Relaxed structures from a DFT study of Si at the coincidence interface of Ir(111) with O-terminated α-quartz SiO2(0001)

They can include metastable forms and reference structures, such as a clean host or a free molecule. Learned potentials proposed many of the starting structures, and made any amorphous part.

A slab (Ir78O48Si21), relaxed in r2SCAN with the first 25 atoms held:
147
Lattice="9.5154 2.3545 0 -6.7967 7.0634 0 0 0 35.48" pbc="T T F"
Si 3.661 5.939 15.06
Si 1.976 1.242 15.155
Si 6.921 3.018 15.202
Si -1.114 5.531 15.216
O 3.867 4.544 15.885
O -5.101 6.904 15.916
O 6.925 4.425 15.984
O 2.847 6.952 16.038
O -1.066 4.178 16.082
O 1.692 2.418 16.311
O -1.355 6.789 16.251
O 6.952 1.861 16.377
Ir 4.201 4.455 17.87
Ir -5.232 6.776 17.913
Ir 0.219 2.044 17.989
Ir 2.89 2.078 17.992
Ir 5.61 2.068 18.002
Ir 8.272 2.054 17.991
Ir -3.903 4.432 18.013
Ir -1.19 4.361 18.028
Ir 1.52 4.444 18.036
Ir 6.935 4.45 17.953
Ir -2.529 6.747 17.958
Ir 0.112 6.715 18.015
Ir 2.864 6.812 17.964
O -1.041 1.637 6.5
O 3.728 2.917 6.5
O -4.227 4.859 6.527
O 0.684 6.336 6.507
O -1.402 2.833 7.516
O -4.851 6.008 7.457
O 0.129 7.457 7.519
O 3.144 3.935 7.603
Si -0.589 1.528 8.051
Si 4.14 2.728 8.054
Si -3.877 4.879 8.108
Si 0.965 6.184 8.093
O 0.94 1.61 8.49
O 5.606 3.06 8.579
O -2.445 5.327 8.647
O 2.398 6.425 8.742
O 3.525 1.545 8.96
O 0.175 5.121 9.009
O 8.183 2.908 9.09
O 4.991 6.157 9.127
Si 2.058 1.342 9.616
Si 6.704 2.781 9.726
Si -1.276 5.021 9.712
Si 3.528 6.044 9.822
O -4.832 6.917 10.245
O -1.456 3.533 10.308
O -0.257 8.361 10.317
O 3.3 4.565 10.438
O 1.865 2.394 10.827
O 6.531 3.853 10.932
O -1.366 6.075 10.934
O 3.449 7.107 11.032
Si -2.21 2.788 11.53
Si -5.529 6.186 11.521
Si -0.685 7.407 11.543
Si 2.509 3.679 11.554
O -6.774 7.064 12.049
O 1.282 4.502 12.216
O -3.247 3.761 12.28
O 0.668 7.041 12.354
O -1.777 8.106 12.488
O -1.097 2.329 12.596
O 3.567 3.22 12.681
O -4.461 6.012 12.726
Si -0.341 1.057 13.213
Si 1.255 5.794 13.2
Si -3.583 4.848 13.436
Si 4.417 2.133 13.512
O 2.785 5.937 13.696
O 1.009 1.568 13.916
O -2.246 5.497 14.062
O 8.232 2.719 14.317
O 5.637 2.868 14.254
O 0.323 5.648 14.5
O 3.489 1.397 14.611
O 5.119 6.504 14.637
Ir -1.186 1.297 20.097
Ir 4.238 1.303 20.116
Ir 5.588 3.659 20.106
Ir -3.914 6.014 20.122
Ir 1.524 6.013 20.112
Ir 4.23 6.009 20.133
Ir 2.894 8.374 20.096
Ir 1.533 1.28 20.175
Ir -2.568 3.629 20.154
Ir 0.166 3.638 20.183
Ir 2.901 3.655 20.165
Ir -1.208 5.979 20.189
Ir 0.158 8.352 20.212
Ir -1.2 2.847 22.348
Ir 0.164 0.5 22.354
Ir 6.96 2.848 22.381
Ir 1.529 2.852 22.385
Ir 4.241 2.851 22.351
Ir -2.559 5.21 22.378
Ir 0.162 5.201 22.368
Ir 2.888 5.208 22.368
Ir 5.595 5.198 22.374
Ir -3.917 7.554 22.363
Ir -1.188 7.562 22.393
Ir 1.526 7.555 22.353
Ir 4.237 7.553 22.385
Ir 0.164 2.065 24.598
Ir 2.885 2.069 24.604
Ir 5.6 2.067 24.605
Ir 8.32 2.07 24.598
Ir -3.906 4.422 24.594
Ir -1.196 4.415 24.601
Ir 1.523 4.42 24.613
Ir 4.243 4.418 24.601
Ir 6.961 4.42 24.596
Ir -5.277 6.764 24.587
Ir -2.566 6.781 24.592
Ir 0.168 6.777 24.6
Ir 2.88 6.774 24.596
Ir -1.188 1.287 26.801
Ir 1.525 1.274 26.781
Ir 4.238 1.286 26.801
Ir -2.549 3.641 26.805
Ir 0.177 3.64 26.824
Ir 2.873 3.646 26.833
Ir 5.594 3.643 26.805
Ir -3.917 5.989 26.813
Ir -1.201 5.994 26.776
Ir 1.522 5.98 26.816
Ir 4.246 5.995 26.788
Ir 0.165 8.337 26.822
Ir 2.88 8.34 26.802
Ir 0.172 0.5 28.966
Ir -1.223 2.828 28.976
Ir 4.278 2.832 28.977
Ir 6.96 2.856 28.976
Ir -2.551 5.21 28.968
Ir 5.602 5.21 28.97
Ir -1.198 7.548 28.97
Ir -3.911 7.563 28.968
Ir 1.528 7.596 28.979
Ir 4.239 7.558 28.971
Ir 1.532 2.818 29.072
Ir 0.13 5.217 29.064
Ir 2.909 5.231 29.068
Si 1.521 4.425 30.795

A slab (Ir78O48Si21), relaxed in r2SCAN with the first 25 atoms held:
147
Lattice="9.5154 2.3545 0 -6.7967 7.0634 0 0 0 35.48" pbc="T T F"
Si 3.661 5.939 15.06
Si 1.976 1.242 15.155
Si 6.921 3.018 15.202
Si -1.114 5.531 15.216
O 3.867 4.544 15.885
O -5.101 6.904 15.916
O 6.925 4.425 15.984
O 2.847 6.952 16.038
O -1.066 4.178 16.082
O 1.692 2.418 16.311
O -1.355 6.789 16.251
O 6.952 1.861 16.377
Ir 4.201 4.455 17.87
Ir -5.232 6.776 17.913
Ir 0.219 2.044 17.989
Ir 2.89 2.078 17.992
Ir 5.61 2.068 18.002
Ir 8.272 2.054 17.991
Ir -3.903 4.432 18.013
Ir -1.19 4.361 18.028
Ir 1.52 4.444 18.036
Ir 6.935 4.45 17.953
Ir -2.529 6.747 17.958
Ir 0.112 6.715 18.015
Ir 2.864 6.812 17.964
O 0.822 3.333 6.337
O 0.982 4.733 6.609
O -3.723 5.692 6.599
O 0.987 0.491 6.818
O 3.571 1.367 6.985
O -0.353 2.813 7.087
Si -4.257 7.167 7.142
Si 0.053 1.378 7.841
O 2.968 3.715 7.981
Si 3.998 2.477 8.127
Si 1.817 4.844 8.064
O 5.553 2.944 8.205
Si -3.48 5.188 8.18
O 8.152 3.128 8.347
O 2.617 6.218 8.42
O -1.92 5.051 8.525
O -4.148 6.602 8.697
O 5.191 6.31 8.818
O 1.002 1.595 9.114
O 0.654 4.772 9.177
Si 6.803 3 9.272
O 3.713 1.796 9.554
Si 3.753 6.227 9.604
Si -0.834 5.045 9.738
Si 2.235 1.543 10.16
O 0.023 8.742 10.208
O 6.689 4.227 10.334
O 3.546 4.908 10.539
O -0.995 6.411 10.581
O 3.617 7.492 10.586
O -1.157 3.82 10.703
O 1.911 2.816 11.062
O -4.482 7.343 11.115
Si -0.55 7.755 11.364
Si -2.166 2.844 11.454
Si 2.662 4.087 11.65
Si -5.479 6.239 11.682
O 1.371 4.926 12.145
O 2.67 9.307 12.131
O 5.012 1.321 12.224
O -3.293 3.686 12.256
O 0.629 7.39 12.43
O -1.308 2.099 12.585
O 3.658 3.55 12.815
O -4.676 5.729 12.968
Si 1.242 6.117 13.217
Si -0.388 0.979 13.259
Si 4.409 2.245 13.427
Si -3.582 4.689 13.504
O 2.791 6.179 13.711
O 0.946 1.565 13.944
O -2.246 5.421 14.052
O 5.663 2.82 14.251
O 8.269 2.65 14.424
O 3.444 1.428 14.46
O 0.303 5.776 14.48
O 5.206 6.32 14.74
Ir -1.188 1.298 20.098
Ir 4.237 1.304 20.117
Ir 5.587 3.658 20.106
Ir -3.915 6.014 20.118
Ir 1.523 6.014 20.111
Ir 4.23 6.008 20.134
Ir 2.892 8.371 20.096
Ir 1.531 1.28 20.176
Ir -2.567 3.629 20.155
Ir 0.166 3.637 20.182
Ir 2.902 3.655 20.164
Ir -1.208 5.981 20.19
Ir 0.158 8.353 20.214
Ir 0.163 0.497 22.355
Ir -1.202 2.848 22.352
Ir 1.528 2.85 22.382
Ir 6.959 2.849 22.383
Ir 4.24 2.85 22.355
Ir -2.562 5.213 22.374
Ir 0.159 5.202 22.366
Ir 2.889 5.21 22.366
Ir 5.596 5.201 22.375
Ir -3.92 7.552 22.361
Ir -1.193 7.562 22.394
Ir 1.526 7.557 22.358
Ir 4.24 7.553 22.383
Ir 0.164 2.066 24.597
Ir 2.883 2.067 24.604
Ir 5.599 2.068 24.607
Ir 8.319 2.072 24.6
Ir -3.918 4.419 24.602
Ir -1.198 4.418 24.601
Ir 1.522 4.42 24.598
Ir 4.241 4.419 24.601
Ir 6.96 4.42 24.597
Ir -5.275 6.774 24.594
Ir -2.559 6.774 24.601
Ir 0.165 6.776 24.6
Ir 2.882 6.775 24.595
Ir -1.198 1.285 26.803
Ir 1.523 1.282 26.811
Ir 4.242 1.281 26.801
Ir -2.558 3.641 26.804
Ir 0.163 3.636 26.804
Ir 2.881 3.637 26.813
Ir 5.598 3.638 26.806
Ir -3.919 5.99 26.811
Ir -1.193 5.992 26.807
Ir 1.524 5.995 26.795
Ir 4.239 5.991 26.821
Ir 0.164 8.347 26.823
Ir 2.881 8.349 26.8
Ir 0.163 0.5 28.976
Ir -1.196 2.849 28.975
Ir 1.522 2.857 28.983
Ir 4.243 2.85 28.975
Ir 6.958 2.858 28.981
Ir -2.554 5.214 28.978
Ir 0.165 5.204 28.975
Ir 2.877 5.206 28.98
Ir 5.608 5.208 28.98
Ir -3.913 7.562 28.978
Ir -1.198 7.557 28.979
Ir 1.528 7.562 28.977
Ir 4.237 7.56 28.981

A slab (Ir78O48Si20), relaxed in r2SCAN with the first 25 atoms held:
146
Lattice="9.5154 2.3545 0 -6.7967 7.0634 0 0 0 35.48" pbc="T T F"
Si 3.661 5.939 15.06
Si 1.976 1.242 15.155
Si 6.921 3.018 15.202
Si -1.114 5.531 15.216
O 3.867 4.544 15.885
O -5.101 6.904 15.916
O 6.925 4.425 15.984
O 2.847 6.952 16.038
O -1.066 4.178 16.082
O 1.692 2.418 16.311
O -1.355 6.789 16.251
O 6.952 1.861 16.377
Ir 4.201 4.455 17.87
Ir -5.232 6.776 17.913
Ir 0.219 2.044 17.989
Ir 2.89 2.078 17.992
Ir 5.61 2.068 18.002
Ir 8.272 2.054 17.991
Ir -3.903 4.432 18.013
Ir -1.19 4.361 18.028
Ir 1.52 4.444 18.036
Ir 6.935 4.45 17.953
Ir -2.529 6.747 17.958
Ir 0.112 6.715 18.015
Ir 2.864 6.812 17.964
O -0.302 0.427 6.546
O 4.386 2.332 6.458
O 0.44 3.398 6.482
O -3.985 4.699 6.575
O 0.765 4.764 6.707
O -4.45 5.997 7.263
O -0.634 3.012 7.362
Si -0.455 1.347 7.809
Si 3.96 2.6 7.952
O 2.644 3.577 8.12
Si 1.651 4.821 8.149
Si -3.614 4.905 8.16
O 2.553 6.131 8.515
O -2.117 5.214 8.582
O 7.758 3.445 8.74
O 0.8 1.342 8.824
O 3.474 1.293 8.819
O 5.169 3.241 8.844
O 5.106 6.374 9.24
O 0.492 4.815 9.278
Si 2.131 1.289 9.699
Si 6.524 3.021 9.67
Si -1.029 4.974 9.77
Si 3.578 6.148 9.786
O -0.145 8.573 10.27
O -1.422 3.605 10.495
O -4.612 6.945 10.5
O 3.419 4.776 10.62
O 2.067 2.482 10.795
O -1.174 6.205 10.797
O 3.273 7.324 10.848
O 6.482 3.964 10.998
Si -0.578 7.556 11.444
Si -2.26 2.861 11.632
Si 2.593 3.773 11.584
Si -5.586 6.248 11.573
O -0.01 0.152 12.015
O 1.305 4.54 12.227
O -3.325 3.849 12.325
O 0.714 7.138 12.35
O -1.736 8.174 12.404
O -1.222 2.392 12.778
O 3.583 3.288 12.766
O -4.69 5.952 12.897
Si 1.256 5.856 13.173
Si -0.379 1.115 13.251
Si 4.427 2.129 13.486
Si -3.647 4.881 13.515
O 2.789 5.991 13.699
O 0.98 1.607 13.955
O -2.296 5.542 14.107
O 5.633 2.836 14.286
O 8.248 2.693 14.353
O 0.301 5.681 14.468
O 3.481 1.363 14.57
O 5.149 6.48 14.747
Ir -1.188 1.298 20.098
Ir 4.238 1.304 20.118
Ir 5.588 3.657 20.107
Ir -3.915 6.014 20.117
Ir 1.525 6.014 20.111
Ir 4.23 6.008 20.133
Ir 2.893 8.371 20.096
Ir 1.532 1.28 20.175
Ir -2.567 3.63 20.154
Ir 0.166 3.637 20.182
Ir 2.902 3.655 20.163
Ir -1.207 5.981 20.189
Ir 0.159 8.353 20.214
Ir 0.164 0.497 22.355
Ir -1.202 2.848 22.352
Ir 1.529 2.85 22.382
Ir 4.241 2.85 22.355
Ir 6.96 2.848 22.384
Ir -2.561 5.212 22.374
Ir 0.16 5.202 22.366
Ir 2.89 5.209 22.366
Ir 5.596 5.2 22.375
Ir -3.919 7.552 22.361
Ir -1.192 7.562 22.394
Ir 1.526 7.556 22.358
Ir 4.24 7.553 22.383
Ir 0.165 2.065 24.597
Ir 2.884 2.067 24.604
Ir 5.6 2.067 24.607
Ir 8.319 2.071 24.6
Ir -3.917 4.419 24.602
Ir -1.197 4.418 24.601
Ir 1.523 4.419 24.598
Ir 4.242 4.419 24.601
Ir 6.96 4.42 24.597
Ir -5.275 6.773 24.594
Ir -2.558 6.774 24.601
Ir 0.166 6.776 24.6
Ir 2.883 6.775 24.595
Ir -1.197 1.284 26.803
Ir 1.524 1.282 26.811
Ir 4.242 1.28 26.801
Ir -2.557 3.641 26.805
Ir 0.164 3.636 26.804
Ir 2.882 3.637 26.813
Ir 5.599 3.638 26.806
Ir -3.918 5.99 26.811
Ir -1.192 5.991 26.807
Ir 1.525 5.994 26.795
Ir 4.239 5.99 26.821
Ir 0.165 8.346 26.823
Ir 2.882 8.349 26.8
Ir 0.164 0.5 28.976
Ir -1.195 2.849 28.975
Ir 1.523 2.857 28.983
Ir 4.244 2.85 28.975
Ir 6.959 2.857 28.981
Ir -2.553 5.214 28.978
Ir 0.166 5.203 28.975
Ir 2.878 5.206 28.98
Ir 5.609 5.207 28.98
Ir -3.912 7.562 28.978
Ir -1.196 7.557 28.979
Ir 1.528 7.562 28.977
Ir 4.239 7.559 28.982

A slab (Ir77O48Si21), relaxed in r2SCAN with the first 25 atoms held:
146
Lattice="9.5154 2.3545 0 -6.7967 7.0634 0 0 0 35.48" pbc="T T F"
Si 3.661 5.939 15.06
Si 1.976 1.242 15.155
Si 6.921 3.018 15.202
Si -1.114 5.531 15.216
O 3.867 4.544 15.885
O -5.101 6.904 15.916
O 6.925 4.425 15.984
O 2.847 6.952 16.038
O -1.066 4.178 16.082
O 1.692 2.418 16.311
O -1.355 6.789 16.251
O 6.952 1.861 16.377
Ir 4.201 4.455 17.87
Ir -5.232 6.776 17.913
Ir 0.219 2.044 17.989
Ir 2.89 2.078 17.992
Ir 5.61 2.068 18.002
Ir 8.272 2.054 17.991
Ir -3.903 4.432 18.013
Ir -1.19 4.361 18.028
Ir 1.52 4.444 18.036
Ir 6.935 4.45 17.953
Ir -2.529 6.747 17.958
Ir 0.112 6.715 18.015
Ir 2.864 6.812 17.964
O -1.038 1.631 6.499
O 3.728 2.913 6.5
O -4.233 4.864 6.527
O 0.681 6.344 6.507
O -1.399 2.829 7.512
O -4.856 6.012 7.46
O 0.126 7.462 7.522
O 3.145 3.932 7.602
Si -0.586 1.525 8.05
Si 4.142 2.725 8.053
Si -3.881 4.881 8.107
Si 0.962 6.187 8.092
O 0.942 1.608 8.489
O 5.608 3.059 8.577
O -2.448 5.327 8.645
O 2.395 6.425 8.742
O 3.527 1.544 8.961
O 0.172 5.121 9.005
O 8.186 2.907 9.091
O 4.987 6.157 9.125
Si 2.06 1.34 9.616
Si 6.706 2.781 9.724
Si -1.278 5.022 9.71
Si 3.525 6.044 9.821
O -4.831 6.916 10.246
O -1.457 3.534 10.307
O -0.256 8.361 10.317
O 3.298 4.565 10.437
O 1.864 2.393 10.826
O 6.532 3.853 10.93
O -1.367 6.075 10.932
O 3.448 7.107 11.032
Si -2.21 2.787 11.529
Si -5.529 6.185 11.521
Si -0.685 7.406 11.542
Si 2.509 3.678 11.554
O -6.774 7.064 12.049
O 1.282 4.5 12.217
O -3.247 3.76 12.279
O 0.668 7.039 12.353
O -1.777 8.105 12.488
O -1.097 2.329 12.594
O 3.567 3.219 12.68
O -4.462 6.011 12.726
Si -0.341 1.057 13.213
Si 1.255 5.793 13.2
Si -3.583 4.847 13.436
Si 4.417 2.132 13.512
O 2.785 5.936 13.696
O 1.01 1.568 13.915
O -2.246 5.497 14.062
O 8.233 2.719 14.317
O 5.637 2.868 14.254
O 0.323 5.649 14.5
O 3.489 1.397 14.611
O 5.119 6.504 14.637
Ir -1.186 1.298 20.096
Ir 4.239 1.307 20.115
Ir 5.588 3.659 20.105
Ir -3.908 6.012 20.12
Ir 1.524 6.014 20.11
Ir 4.231 6.015 20.137
Ir 2.893 8.371 20.094
Ir 1.534 1.281 20.175
Ir -2.571 3.627 20.156
Ir 0.167 3.636 20.183
Ir 2.902 3.656 20.163
Ir -1.207 5.982 20.188
Ir 0.159 8.354 20.215
Ir -1.2 2.847 22.349
Ir 0.164 0.499 22.352
Ir 1.529 2.849 22.389
Ir 4.24 2.849 22.353
Ir 6.961 2.848 22.381
Ir -2.554 5.21 22.379
Ir 0.164 5.203 22.363
Ir 2.888 5.21 22.363
Ir 5.593 5.198 22.379
Ir -3.917 7.554 22.358
Ir -1.191 7.564 22.392
Ir 1.526 7.557 22.355
Ir 4.241 7.558 22.387
Ir 0.165 2.067 24.598
Ir 2.884 2.066 24.605
Ir 5.599 2.069 24.608
Ir 8.322 2.072 24.6
Ir -3.916 4.42 24.611
Ir -1.209 4.424 24.583
Ir 1.525 4.42 24.6
Ir 4.254 4.426 24.583
Ir 6.966 4.42 24.598
Ir -5.273 6.762 24.578
Ir -2.559 6.779 24.602
Ir 0.166 6.774 24.6
Ir 2.881 6.771 24.597
Ir -1.189 1.289 26.808
Ir 1.523 1.298 26.821
Ir 4.235 1.283 26.806
Ir -2.555 3.641 26.803
Ir 0.177 3.633 26.811
Ir 2.872 3.628 26.824
Ir 5.596 3.643 26.798
Ir -3.917 5.991 26.811
Ir -1.193 5.986 26.796
Ir 1.527 5.986 26.8
Ir 4.24 5.99 26.819
Ir 0.166 8.346 26.825
Ir 2.889 8.35 26.79
Si 1.527 2.852 28.91
Ir 0.146 0.501 28.975
Ir -1.206 2.847 28.979
Ir 4.255 2.833 28.977
Ir 6.949 2.868 28.986
Ir -2.538 5.222 28.974
Ir 0.177 5.217 28.975
Ir 2.885 5.219 28.985
Ir 5.608 5.19 28.976
Ir -1.198 7.54 28.985
Ir -3.903 7.553 28.985
Ir 1.544 7.565 28.984
Ir 4.223 7.569 28.979

A slab (Ir77O48Si21), relaxed in r2SCAN with the first 25 atoms held:
146
Lattice="9.5154 2.3545 0 -6.7967 7.0634 0 0 0 35.48" pbc="T T F"
Si 3.661 5.939 15.06
Si 1.976 1.242 15.155
Si 6.921 3.018 15.202
Si -1.114 5.531 15.216
O 3.867 4.544 15.885
O -5.101 6.904 15.916
O 6.925 4.425 15.984
O 2.847 6.952 16.038
O -1.066 4.178 16.082
O 1.692 2.418 16.311
O -1.355 6.789 16.251
O 6.952 1.861 16.377
Ir 4.201 4.455 17.87
Ir -5.232 6.776 17.913
Ir 0.219 2.044 17.989
Ir 2.89 2.078 17.992
Ir 5.61 2.068 18.002
Ir 8.272 2.054 17.991
Ir -3.903 4.432 18.013
Ir -1.19 4.361 18.028
Ir 1.52 4.444 18.036
Ir 6.935 4.45 17.953
Ir -2.529 6.747 17.958
Ir 0.112 6.715 18.015
Ir 2.864 6.812 17.964
O -1.038 1.631 6.5
O 3.728 2.914 6.501
O -4.232 4.862 6.528
O 0.682 6.34 6.507
O -1.4 2.829 7.514
O -4.854 6.01 7.46
O 0.128 7.46 7.521
O 3.145 3.933 7.604
Si -0.586 1.525 8.051
Si 4.142 2.726 8.055
Si -3.879 4.881 8.109
Si 0.963 6.185 8.093
O 0.942 1.608 8.49
O 5.608 3.059 8.578
O -2.446 5.327 8.646
O 2.396 6.425 8.742
O 3.527 1.545 8.963
O 0.174 5.121 9.008
O 8.186 2.907 9.092
O 4.989 6.158 9.127
Si 2.06 1.341 9.617
Si 6.706 2.78 9.725
Si -1.277 5.021 9.711
Si 3.526 6.044 9.822
O -4.83 6.916 10.247
O -1.457 3.533 10.308
O -0.256 8.36 10.317
O 3.3 4.565 10.438
O 1.865 2.394 10.828
O 6.532 3.851 10.932
O -1.367 6.074 10.934
O 3.447 7.107 11.032
Si -2.211 2.787 11.53
Si -5.529 6.186 11.521
Si -0.686 7.406 11.543
Si 2.509 3.679 11.555
O -6.774 7.064 12.049
O 1.282 4.503 12.216
O -3.248 3.76 12.28
O 0.667 7.042 12.355
O -1.779 8.107 12.485
O -1.097 2.329 12.595
O 3.565 3.221 12.683
O -4.462 6.011 12.727
Si -0.341 1.057 13.213
Si 1.255 5.795 13.2
Si -3.583 4.847 13.437
Si 4.417 2.133 13.512
O 2.784 5.937 13.696
O 1.01 1.569 13.916
O -2.245 5.496 14.062
O 8.233 2.719 14.317
O 5.638 2.867 14.254
O 0.323 5.648 14.501
O 3.489 1.396 14.612
O 5.119 6.504 14.638
Ir -1.186 1.3 20.095
Ir 4.237 1.305 20.114
Ir 5.588 3.657 20.103
Ir -3.914 6.014 20.117
Ir 1.525 6.013 20.107
Ir 4.231 6.008 20.132
Ir 2.893 8.371 20.092
Ir 1.526 1.278 20.182
Ir -2.568 3.629 20.154
Ir 0.167 3.644 20.189
Ir 2.906 3.651 20.172
Ir -1.208 5.982 20.187
Ir 0.159 8.353 20.214
Ir 0.163 0.496 22.353
Ir -1.204 2.847 22.35
Ir 6.962 2.845 22.38
Ir 1.53 2.85 22.38
Ir 4.244 2.85 22.355
Ir -2.559 5.216 22.373
Ir 0.161 5.204 22.364
Ir 2.889 5.213 22.364
Ir 5.599 5.198 22.373
Ir -3.915 7.552 22.359
Ir -1.188 7.567 22.39
Ir 1.524 7.558 22.353
Ir 4.239 7.553 22.381
Ir 0.169 2.067 24.595
Ir 2.883 2.069 24.602
Ir 5.618 2.061 24.624
Ir 8.31 2.063 24.609
Ir -3.917 4.42 24.603
Ir -1.196 4.416 24.599
Ir 1.523 4.417 24.595
Ir 4.24 4.419 24.599
Ir 6.963 4.414 24.597
Ir -5.273 6.776 24.593
Ir -2.553 6.779 24.601
Ir 0.164 6.787 24.605
Ir 2.877 6.778 24.594
Ir -1.194 1.26 26.794
Ir 1.513 1.281 26.799
Ir 4.261 1.297 26.794
Ir -2.558 3.63 26.798
Ir 0.165 3.648 26.792
Ir 2.888 3.632 26.801
Ir 5.62 3.627 26.799
Ir -3.907 5.995 26.806
Ir -1.19 6.022 26.797
Ir 1.501 6.008 26.785
Ir 4.229 5.998 26.815
Ir 2.856 8.337 26.793
Si 0.163 8.35 26.893
Ir 6.964 2.823 28.944
Ir -1.168 7.584 28.942
Ir 1.494 7.576 28.94
Ir 0.158 0.492 28.967
Ir -1.189 2.855 28.955
Ir 1.522 2.858 28.961
Ir 4.255 2.851 28.967
Ir -2.553 5.2 28.961
Ir 0.161 5.215 28.966
Ir 2.878 5.202 28.959
Ir 5.595 5.218 28.964
Ir -3.919 7.565 28.958
Ir 4.252 7.57 28.966
